Relaxed surfaces of MnSnRuIr (F-43m)

Miller indices refer to the conventional cell with roughly a = 6.2 Å. A slab's termination, or an adsorbate's site, needn't be the most stable one. Unless it was free, the lattice is the bulk crystal's, which may come from another functional.

A (110) slab with N added as an adsorbate (8 Ir, 8 Mn, 1 N, 8 Ru and 8 Sn atoms, net moment 1.2 μB), relaxed in RPBE with the first 16 atoms held:
33
Lattice="7.7439 0 0 2.5813 7.3027 0 0 0 21.1264" pbc="T T F"
Sn 2.585 1.836 5.707
Sn 7.748 5.487 5.707
Mn 7.741 0 5.946
Mn 5.16 3.651 5.946
Ir 5.159 0.903 6.146
Ru 7.744 2.761 6.126
Ir 2.577 4.554 6.146
Ru 5.163 6.413 6.126
Ir 1.32 0.931 8.178
Ru 3.853 2.712 8.178
Mn 9.019 3.639 8.197
Ir 6.483 4.583 8.178
Ru 9.016 6.363 8.178
Mn 6.438 7.29 8.197
Sn 6.461 1.823 8.254
Sn 3.88 5.475 8.254
Sn 7.755 5.471 10.347
Sn 2.596 1.819 10.405
Mn 5.166 3.643 10.416
Mn 2.586 7.278 10.389
Ir 5.21 0.912 10.462
Ru 7.727 2.709 10.457
Ir 2.601 4.584 10.465
Ru 5.16 6.332 10.467
Ir 1.201 0.879 12.479
Ru 3.958 2.832 12.494
Ir 6.54 4.627 12.591
Ru 8.908 6.28 12.638
Mn 3.789 0.111 12.709
Mn 1.345 3.57 12.739
Sn 6.425 1.79 12.916
Sn 3.899 5.509 12.909
N 8.151 4.887 13.693

A (110) slab with O added as an adsorbate (8 Ir, 8 Mn, 1 O, 8 Ru and 8 Sn atoms, net moment 0.2 μB), relaxed in RPBE with the first 16 atoms held:
33
Lattice="7.7439 0 0 2.5813 7.3027 0 0 0 21.1264" pbc="T T F"
Sn 2.585 1.836 5.707
Sn 7.748 5.487 5.707
Mn 7.741 0 5.946
Mn 5.16 3.651 5.946
Ir 5.159 0.903 6.146
Ru 7.744 2.761 6.126
Ir 2.577 4.554 6.146
Ru 5.163 6.413 6.126
Ir 1.32 0.931 8.178
Ru 3.853 2.712 8.178
Mn 9.019 3.639 8.197
Ir 6.483 4.583 8.178
Ru 9.016 6.363 8.178
Mn 6.438 7.29 8.197
Sn 6.461 1.823 8.254
Sn 3.88 5.475 8.254
Sn 7.751 5.468 10.338
Sn 2.577 1.833 10.389
Mn 10.304 7.296 10.424
Ir 5.178 0.928 10.454
Ru 7.697 2.722 10.452
Mn 5.163 3.661 10.451
Ir 2.609 4.606 10.467
Ru 5.151 6.36 10.471
Ir 1.255 0.852 12.486
Ru 3.928 2.766 12.498
Ir 6.567 4.596 12.555
Ru 8.894 6.303 12.57
Mn 3.817 0.052 12.71
Mn 1.34 3.563 12.703
Sn 6.481 1.844 12.893
Sn 3.831 5.46 12.908
O 7.276 6.143 13.832

A (110) slab with O added as an adsorbate (8 Ir, 8 Mn, 1 O, 8 Ru and 8 Sn atoms, net moment 0.5 μB), relaxed in RPBE with the first 16 atoms held:
33
Lattice="7.7439 0 0 2.5813 7.3027 0 0 0 21.1264" pbc="T T F"
Sn 2.585 1.836 5.707
Sn 7.748 5.487 5.707
Mn 7.741 0 5.946
Mn 5.16 3.651 5.946
Ir 5.159 0.903 6.146
Ru 7.744 2.761 6.126
Ir 2.577 4.554 6.146
Ru 5.163 6.413 6.126
Ir 1.32 0.931 8.178
Ru 3.853 2.712 8.178
Mn 9.019 3.639 8.197
Ir 6.483 4.583 8.178
Ru 9.016 6.363 8.178
Mn 6.438 7.29 8.197
Sn 6.461 1.823 8.254
Sn 3.88 5.475 8.254
Sn 2.6 1.804 10.369
Ru 7.753 2.72 10.429
Ir 2.626 4.55 10.446
Sn 7.759 5.483 10.365
Mn 2.575 7.27 10.416
Ir 5.212 0.945 10.484
Mn 5.154 3.637 10.452
Ru 5.161 6.342 10.466
Ir 1.306 0.818 12.458
Ru 3.823 2.701 12.548
Ir 6.502 4.544 12.495
Ru 9.069 6.363 12.482
Mn 1.32 3.617 12.665
Mn 6.458 7.278 12.785
Sn 6.564 1.829 12.914
Sn 3.895 5.421 12.916
O 4.436 1.352 13.903

A (110) slab (8 Ir, 8 Mn, 8 Ru and 8 Sn atoms), relaxed in RPBE with the first 16 atoms held:
32
Lattice="7.7439 0 0 2.5813 7.3027 0 0 0 21.1264" pbc="T T F"
Sn 2.585 1.836 5.707
Sn 7.748 5.487 5.707
Mn 7.741 0 5.946
Mn 5.16 3.651 5.946
Ir 5.159 0.903 6.146
Ru 7.744 2.761 6.126
Ir 2.577 4.554 6.146
Ru 5.163 6.413 6.126
Ir 1.32 0.931 8.178
Ru 3.853 2.712 8.178
Mn 9.019 3.639 8.197
Ir 6.483 4.583 8.178
Ru 9.016 6.363 8.178
Mn 6.438 7.29 8.197
Sn 6.461 1.823 8.254
Sn 3.88 5.475 8.254
Ir 5.191 0.931 10.448
Sn 2.589 1.823 10.374
Ru 7.725 2.712 10.449
Mn 5.148 3.639 10.431
Ir 2.609 4.582 10.449
Sn 7.752 5.475 10.373
Ru 5.144 6.363 10.449
Mn 10.31 7.29 10.431
Ir 1.286 0.902 12.482
Ru 3.87 2.761 12.503
Ir 6.451 4.555 12.482
Ru 9.031 6.412 12.503
Mn 3.869 0 12.681
Mn 9.032 3.652 12.681
Sn 6.456 1.836 12.918
Sn 3.874 5.487 12.918
